Relaxed structures: I4/mmm In(101) on Cmcm HfTe5(010)

16 cells of In(101) on 3 of HfTe5(010), with [10-1] along [100]; the film is strained by +4.0% and +3.6% in the plane and −6.5% along its normal. The learned potential PET-MAD placed the film on the substrate, for up to three pairs of terminations. DFT then relaxed up to 6 Å on each side of the interface, with the rest of the substrate held and the rest of the film rigid, and the same atoms of each slab alone.

The interface (Hf12In80Te60), relaxed in r2SCAN+rVV10:
152
Lattice="11.9834 0 0 0 13.7101 0 0 0 38.4" pbc="T T F"
Te 1.994 2.042 6.669
Te 5.989 2.042 6.669
Te 9.983 2.042 6.669
Te 1.99 4.798 6.659
Te 5.984 4.798 6.659
Te 9.979 4.798 6.659
Te 0 10.295 7.997
Te 3.994 10.295 7.997
Te 7.989 10.295 7.997
Hf 3.989 3.43 8.35
Hf 7.983 3.43 8.35
Hf 11.978 3.43 8.35
Te 1.991 7.726 8.693
Te 5.986 7.726 8.693
Te 9.98 7.726 8.693
Te 1.989 12.84 8.694
Te 5.984 12.84 8.694
Te 9.978 12.84 8.694
Te 3.992 0.887 9.892
Te 7.986 0.887 9.892
Te 11.981 0.887 9.892
Te 3.987 5.972 9.89
Te 7.981 5.972 9.89
Te 11.976 5.972 9.89
Hf 1.999 10.283 10.202
Hf 5.994 10.283 10.202
Hf 9.988 10.283 10.202
Te 1.993 3.442 10.542
Te 5.987 3.442 10.542
Te 9.982 3.442 10.542
Te 0 8.903 11.885
Te 3.994 8.903 11.885
Te 7.989 8.903 11.885
Te 0 11.662 11.885
Te 3.994 11.662 11.885
Te 7.989 11.662 11.885
Te 0 2.048 13.992
Te 3.994 2.048 13.992
Te 7.989 2.048 13.992
Te 0 4.807 13.992
Te 3.994 4.807 13.992
Te 7.989 4.807 13.992
Te 2.033 10.339 15.324
Te 6.003 10.255 15.322
Te 9.927 10.402 15.34
Hf 1.998 3.438 15.648
Hf 5.989 3.445 15.598
Hf 9.984 3.426 15.661
Te 3.975 7.761 15.947
Te 7.969 7.792 15.93
Te 11.979 7.808 15.902
Te 4.005 12.768 15.955
Te 8.031 12.774 16.011
Te 11.982 12.868 16.023
Te 5.995 0.992 17.134
Te 5.997 5.921 17.084
Te 2.023 0.938 17.233
Te 1.987 5.962 17.192
Te 9.992 5.959 17.198
Te 9.972 0.93 17.265
Hf 11.973 10.303 17.428
Hf 4.074 10.264 17.531
Hf 7.897 10.277 17.57
Te 0.019 3.409 17.876
Te 7.98 3.506 17.852
Te 3.986 3.573 17.856
Te 9.991 8.81 19.027
Te 1.999 11.727 19.033
Te 6 8.596 19.096
Te 1.998 8.909 19.137
Te 5.939 11.861 19.206
Te 9.96 11.593 19.255
In 5.46 0.988 20.15
In 6.492 6.077 21.18
In 10.196 1.843 21.321
In 0.845 3.168 21.251
In 3.844 4.155 21.304
In 9.749 5.172 21.292
In 7.319 3.054 21.371
In 0.67 6.282 21.519
In 2.944 0.889 21.747
In 3.617 7.372 21.692
In 6.096 10.056 21.664
In 0.15 13.01 21.655
In 8.043 13.414 21.655
In 11.976 9.571 21.899
In 8.74 8.195 21.991
In 3.314 11.459 21.982
In 4.174 2.618 24.144
In 7.232 11.453 24.111
In 10.114 13.21 24.145
In 1.097 1.133 24.248
In 7.114 1.218 24.191
In 10.114 2.914 24.193
In 1.067 4.443 24.181
In 7.149 4.469 24.18
In 10.128 6.267 24.224
In 6.813 7.608 24.205
In 1.148 7.815 24.239
In 4.056 9.318 24.17
In 9.988 9.841 24.249
In 4.043 5.79 24.251
In 1.188 11.354 24.264
In 4.433 13.059 24.265
In 5.177 1.011 26.694
In 11.169 1.011 26.694
In 2.182 2.725 26.694
In 8.173 2.725 26.694
In 5.177 4.438 26.694
In 11.169 4.438 26.694
In 2.182 6.152 26.694
In 8.173 6.152 26.694
In 5.177 7.866 26.694
In 11.169 7.866 26.694
In 2.182 9.58 26.694
In 8.173 9.58 26.694
In 5.177 11.293 26.694
In 11.169 11.293 26.694
In 2.182 13.007 26.694
In 8.173 13.007 26.694
In 3.203 1.001 29.18
In 9.194 1.001 29.18
In 0.207 2.715 29.18
In 6.199 2.715 29.18
In 3.203 4.429 29.18
In 9.194 4.429 29.18
In 0.207 6.143 29.18
In 6.199 6.143 29.18
In 3.203 7.856 29.18
In 9.194 7.856 29.18
In 0.207 9.57 29.18
In 6.199 9.57 29.18
In 3.203 11.284 29.18
In 9.194 11.284 29.18
In 0.207 12.998 29.18
In 6.199 12.998 29.18
In 1.227 1.003 31.79
In 7.219 1.003 31.79
In 4.223 2.717 31.79
In 10.215 2.717 31.79
In 1.227 4.431 31.79
In 7.219 4.431 31.79
In 4.223 6.144 31.79
In 10.215 6.144 31.79
In 1.227 7.858 31.79
In 7.219 7.858 31.79
In 4.223 9.572 31.79
In 10.215 9.572 31.79
In 1.227 11.286 31.79
In 7.219 11.286 31.79
In 4.223 12.999 31.79
In 10.215 12.999 31.79

The strained slab of I4/mmm In(101) alone (In80), relaxed in r2SCAN+rVV10:
80
Lattice="11.9834 0 0 0 13.7101 0 0 0 24" pbc="T T F"
In 3.148 1.086 6.906
In 9.139 1.086 6.906
In 0.152 2.8 6.906
In 6.144 2.8 6.906
In 3.148 4.514 6.906
In 9.139 4.514 6.906
In 0.152 6.227 6.906
In 6.144 6.227 6.906
In 3.148 7.941 6.906
In 9.139 7.941 6.906
In 0.152 9.655 6.906
In 6.144 9.655 6.906
In 3.148 11.369 6.906
In 9.139 11.369 6.906
In 0.152 13.082 6.906
In 6.144 13.082 6.906
In 1.168 1.08 9.515
In 7.159 1.08 9.515
In 4.164 2.793 9.515
In 10.155 2.793 9.515
In 1.168 4.507 9.515
In 7.159 4.507 9.515
In 4.164 6.221 9.515
In 10.155 6.221 9.515
In 1.168 7.935 9.515
In 7.159 7.935 9.515
In 4.164 9.649 9.515
In 10.155 9.649 9.515
In 1.168 11.362 9.515
In 7.159 11.362 9.515
In 4.164 13.076 9.515
In 10.155 13.076 9.515
In 5.182 1.083 11.998
In 11.174 1.083 11.998
In 2.186 2.797 11.998
In 8.178 2.797 11.998
In 5.182 4.511 11.998
In 11.174 4.511 11.998
In 2.186 6.225 11.998
In 8.178 6.225 11.998
In 5.182 7.938 11.998
In 11.174 7.938 11.998
In 2.186 9.652 11.998
In 8.178 9.652 11.998
In 5.182 11.366 11.998
In 11.174 11.366 11.998
In 2.186 13.08 11.998
In 8.178 13.08 11.998
In 3.207 1.074 14.484
In 9.199 1.074 14.484
In 0.211 2.788 14.484
In 6.203 2.788 14.484
In 3.207 4.502 14.484
In 9.199 4.502 14.484
In 0.211 6.215 14.484
In 6.203 6.215 14.484
In 3.207 7.929 14.484
In 9.199 7.929 14.484
In 0.211 9.643 14.484
In 6.203 9.643 14.484
In 3.207 11.356 14.484
In 9.199 11.356 14.484
In 0.211 13.07 14.484
In 6.203 13.07 14.484
In 1.232 1.076 17.094
In 7.224 1.076 17.094
In 4.228 2.789 17.094
In 10.22 2.789 17.094
In 1.232 4.503 17.094
In 7.224 4.503 17.094
In 4.228 6.217 17.094
In 10.22 6.217 17.094
In 1.232 7.931 17.094
In 7.224 7.931 17.094
In 4.228 9.645 17.094
In 10.22 9.645 17.094
In 1.232 11.358 17.094
In 7.224 11.358 17.094
In 4.228 13.072 17.094
In 10.22 13.072 17.094
